Relaxed surfaces of BaSrPb6 (R-3m)

Miller indices refer to the conventional cell with roughly a = 7.3 Å, c = 34.9 Å. A slab's termination, or an adsorbate's site, needn't be the most stable one. Unless it was free, the lattice is the bulk crystal's, which may come from another functional.

A (0001) slab (2 Ba, 12 Pb and 2 Sr atoms), relaxed in r2SCAN:
16
Lattice="7.2652 0 0 -3.6326 6.2918 0 0 0 24.8439" pbc="T T F"
Ba 0 0 7.856
Pb -1.648 3.243 8.246
Pb 1.648 3.243 8.246
Pb 0 6.098 8.246
Pb 0 2.151 10.843
Pb -1.77 5.216 10.843
Pb 1.77 5.216 10.843
Sr 3.633 2.097 11.043
Sr 0 4.195 13.801
Pb 1.863 1.075 14.001
Pb 5.403 1.075 14.001
Pb 3.633 4.141 14.001
Pb 3.633 0.194 16.598
Pb 1.984 3.049 16.598
Pb 5.281 3.049 16.598
Ba 0 0 16.987

A (0001) slab (2 Ba, 12 Pb and 2 Sr atoms), relaxed in r2SCAN:
16
Lattice="7.2652 0 0 -3.6326 6.2918 0 0 0 24.5247" pbc="T T F"
Pb -1.603 3.269 7.877
Pb 1.603 3.269 7.877
Pb 0 6.046 7.877
Sr 0 0 8.171
Pb 0 2.37 10.726
Pb -1.58 5.107 10.726
Pb 1.58 5.107 10.726
Ba 3.633 2.097 10.992
Ba 0 0 13.532
Pb -1.58 3.282 13.798
Pb 1.58 3.282 13.798
Pb 0 6.019 13.798
Sr 3.633 2.097 16.353
Pb 0 2.343 16.648
Pb -1.603 5.12 16.648
Pb 1.603 5.12 16.648

A (10-11) slab (4 Ba, 24 Pb and 4 Sr atoms), relaxed in r2SCAN:
32
Lattice="7.2652 0 0 -3.6326 11.8025 0 0 0 26.5763" pbc="T T F"
Ba 0.005 6.393 7.94
Pb 3.642 6.558 8.038
Pb -1.97 9.475 8.563
Pb 1.971 9.468 8.564
Sr 0.009 0.775 9.076
Pb 3.633 0.708 9.157
Pb 2.072 3.68 9.391
Pb 5.205 3.675 9.392
Pb -2.03 7.078 10.801
Pb 2.043 7.076 10.801
Pb 3.635 9.971 11.454
Sr -0.002 9.858 11.601
Pb 1.914 1.255 11.965
Pb 5.357 1.256 11.959
Pb 3.638 4.129 12.135
Ba 0.006 4.514 12.458
Ba 3.626 7.289 14.118
Pb -0.006 7.674 14.441
Pb -1.724 10.546 14.618
Pb 1.718 10.548 14.611
Sr 3.634 1.944 14.975
Pb -0.003 1.831 15.123
Pb 1.589 4.726 15.775
Pb 5.662 4.725 15.775
Pb -1.572 8.127 17.184
Pb 1.561 8.123 17.186
Pb -0.001 11.095 17.419
Sr 3.623 11.028 17.5
Pb 1.662 2.334 18.013
Pb 5.603 2.328 18.013
Pb -0.009 5.245 18.539
Ba 3.627 5.409 18.636

A (10-14) slab (6 Ba, 36 Pb and 6 Sr atoms), relaxed in r2SCAN:
48
Lattice="7.2652 0 0 0 14.3275 0 0 0 30.7648" pbc="T T F"
Pb 2.065 1.5 7.905
Pb 5.2 1.5 7.905
Sr 0 13.119 8.657
Pb 3.633 13.153 8.802
Pb 1.642 10.167 9.604
Pb 5.623 10.167 9.604
Pb 3.633 3.268 9.959
Ba 0 3.626 10.135
Ba 3.633 7.003 10.289
Pb 0 7.313 10.361
Pb 1.893 0.571 11.127
Pb 5.372 0.571 11.127
Pb 0 11.913 11.925
Sr 3.633 11.836 12.168
Pb 1.594 8.922 12.64
Pb 5.671 8.922 12.64
Pb 1.604 5.397 12.9
Pb 5.661 5.397 12.9
Sr 3.633 2.526 13.647
Pb 0 2.515 13.729
Pb 1.948 13.816 14.613
Pb 5.317 13.816 14.613
Pb 0 6.937 15.216
Ba 3.633 7.35 15.27
Ba 0 10.662 15.495
Pb 3.633 11.075 15.549
Pb 1.685 4.195 16.152
Pb 5.58 4.195 16.152
Pb 3.633 1.169 17.036
Sr 0 1.158 17.117
Pb 2.029 12.615 17.864
Pb 5.236 12.615 17.864
Pb 2.038 9.089 18.125
Pb 5.227 9.089 18.125
Sr 0 6.176 18.597
Pb 3.633 6.098 18.84
Pb 1.739 3.113 19.638
Pb 5.526 3.113 19.638
Pb 3.633 10.699 20.404
Ba 0 11.009 20.476
Ba 3.633 0.058 20.629
Pb 0 0.416 20.805
Pb 1.991 7.845 21.161
Pb 5.274 7.845 21.161
Pb 0 4.858 21.963
Sr 3.633 4.892 22.107
Pb 1.567 2.184 22.859
Pb 5.698 2.184 22.859

A (20-25) slab (8 Ba, 48 Pb and 8 Sr atoms), relaxed in r2SCAN:
64
Lattice="7.2652 0 0 -3.6326 25.4866 0 0 0 27.6602" pbc="T T F"
Pb 2.068 2.46 7.839
Pb 5.196 2.459 7.839
Sr 3.631 25.148 8.085
Pb -0.002 25.138 8.194
Pb -1.994 22.064 8.415
Pb 1.996 22.062 8.418
Ba -0.001 18.96 8.508
Pb 3.632 19.028 8.573
Pb 3.633 3.778 10.22
Ba 0.001 4.16 10.457
Pb -2.061 16.72 10.563
Pb 2.059 16.72 10.561
Pb 1.894 0.935 10.816
Pb 5.371 0.934 10.818
Pb 3.631 13.786 11.02
Pb 3.634 23.308 11.032
Sr -0.001 13.775 11.052
Pb 2.053 20.249 11.137
Pb -2.054 20.251 11.135
Pb 1.64 10.574 11.226
Pb 5.632 10.571 11.222
Sr 0 23.17 11.236
Ba 3.634 7.322 11.393
Pb 0.002 7.755 11.385
Pb 3.631 17.738 13.167
Ba -0.001 18.187 13.393
Sr 3.629 2.333 13.607
Pb 1.589 5.267 13.609
Pb 5.672 5.266 13.606
Pb -0.003 2.332 13.718
Pb -1.998 14.883 13.672
Pb 1.997 14.881 13.673
Pb 0.003 11.706 13.942
Pb -1.635 24.641 13.989
Pb 1.636 24.643 13.987
Pb 1.593 8.772 14.054
Pb 5.676 8.771 14.051
Sr 3.636 11.705 14.053
Ba 3.633 21.338 14.268
Pb 0.001 21.786 14.494
Pb -0.002 6.283 16.275
Ba 3.632 6.716 16.267
Pb 1.633 3.466 16.438
Pb 5.625 3.464 16.434
Sr 3.632 16.354 16.425
Pb -1.578 19.274 16.525
Pb 1.58 19.275 16.523
Sr 0.001 0.263 16.609
Pb 3.634 0.252 16.64
Pb -0.001 16.216 16.628
Pb 1.894 13.104 16.842
Pb 5.372 13.103 16.844
Pb -1.572 22.804 17.097
Pb 1.573 22.804 17.099
Ba -0.001 9.877 17.203
Pb 3.632 10.26 17.44
Pb 0.001 20.496 19.087
Pb -1.638 17.46 19.245
Pb 1.637 17.462 19.242
Ba 3.633 20.564 19.152
Pb 3.634 14.386 19.466
Sr 0.002 14.376 19.575
Pb 2.07 11.578 19.821
Pb 5.197 11.577 19.822
